Relaxed point defects in Ta5N6 (P63/mcm)

Each is one defect in a periodic cell, named by the atoms that it adds and removes. Nearby atoms may have rearranged, and its site needn't be the most stable one. Unless it was free, the lattice is the bulk crystal's, which may come from another functional.

One N vacancy (N47Ta40), relaxed in r2SCAN:
87
Lattice="-10.2619 0 0 5.1309 -8.887 0 0 0 11.0323" pbc="T T T"
Ta 2.557 -7.399 0.001
Ta -5.085 -5.822 0.02
Ta 0.046 -3.065 0.02
Ta -2.574 -1.488 0.001
N 1.584 -6.017 1.343
N -3.547 -2.871 1.343
N -3.369 0 1.31
N -0.98 -7.304 1.362
N 4.167 -7.341 1.39
N -3.542 -6.066 1.38
N -6.015 -4.459 1.394
N -0.884 -4.428 1.394
N 1.589 -2.821 1.38
N -6.111 -1.583 1.362
N -0.964 -1.546 1.39
Ta 2.466 -7.399 2.747
Ta -0.097 -5.931 2.743
Ta -5.228 -2.956 2.743
Ta -2.665 -1.488 2.747
Ta -5.244 0 2.704
Ta -2.655 -7.413 2.78
Ta -5.226 -5.948 2.772
Ta -2.648 -4.449 2.754
Ta 2.483 -4.438 2.754
Ta -0.095 -2.939 2.772
Ta -7.786 -1.474 2.78
Ta -0.147 0 2.84
N -0.97 -7.31 4.136
N 1.591 -6.013 4.129
N -6.019 -4.441 4.115
N -0.888 -4.446 4.115
N -3.54 -2.874 4.129
N -6.101 -1.577 4.136
N -3.476 0 4.098
N 4.143 -7.326 4.16
N -3.554 -6.02 4.167
N 1.577 -2.867 4.167
N -0.988 -1.561 4.16
N -8.483 0 4.222
Ta 2.55 -7.545 5.52
Ta -2.58 -7.398 5.514
Ta -5.186 -5.807 5.545
Ta 0.035 -5.813 5.491
Ta -5.096 -3.074 5.491
Ta -0.055 -3.081 5.545
Ta -7.711 -1.489 5.514
Ta -2.581 -1.342 5.52
N -6.911 0 6.834
N -4.175 -7.317 6.893
N 0.977 -7.318 6.88
N -6.73 -6.016 6.903
N -1.585 -6.025 6.858
N -4.251 -4.451 6.913
N 0.88 -4.436 6.913
N -6.716 -2.862 6.858
N -1.599 -2.871 6.903
N -9.306 -1.57 6.893
N -4.154 -1.569 6.88
N -1.678 0 6.938
Ta -5.05 0 8.236
Ta -2.484 -7.401 8.263
Ta 2.648 -7.398 8.289
Ta -5.04 -5.938 8.291
Ta 0.097 -5.936 8.259
Ta -7.62 -4.44 8.277
Ta -2.489 -4.447 8.277
Ta -5.034 -2.951 8.259
Ta 0.091 -2.949 8.291
Ta -7.615 -1.486 8.263
Ta -2.483 -1.489 8.289
Ta -10.181 0 8.308
N -1.586 -6.029 9.644
N -4.25 -4.444 9.64
N 0.881 -4.443 9.64
N -6.717 -2.858 9.644
N -6.796 0 9.602
N -4.149 -7.322 9.681
N 0.962 -7.312 9.662
N -6.715 -6.026 9.698
N -1.584 -2.861 9.698
N -9.28 -1.565 9.681
N -4.169 -1.575 9.662
N -1.778 0 9.718
Ta -2.541 -7.517 11.015
Ta -0.038 -5.808 11.012
Ta -5.169 -3.079 11.012
Ta -7.672 -1.37 11.015
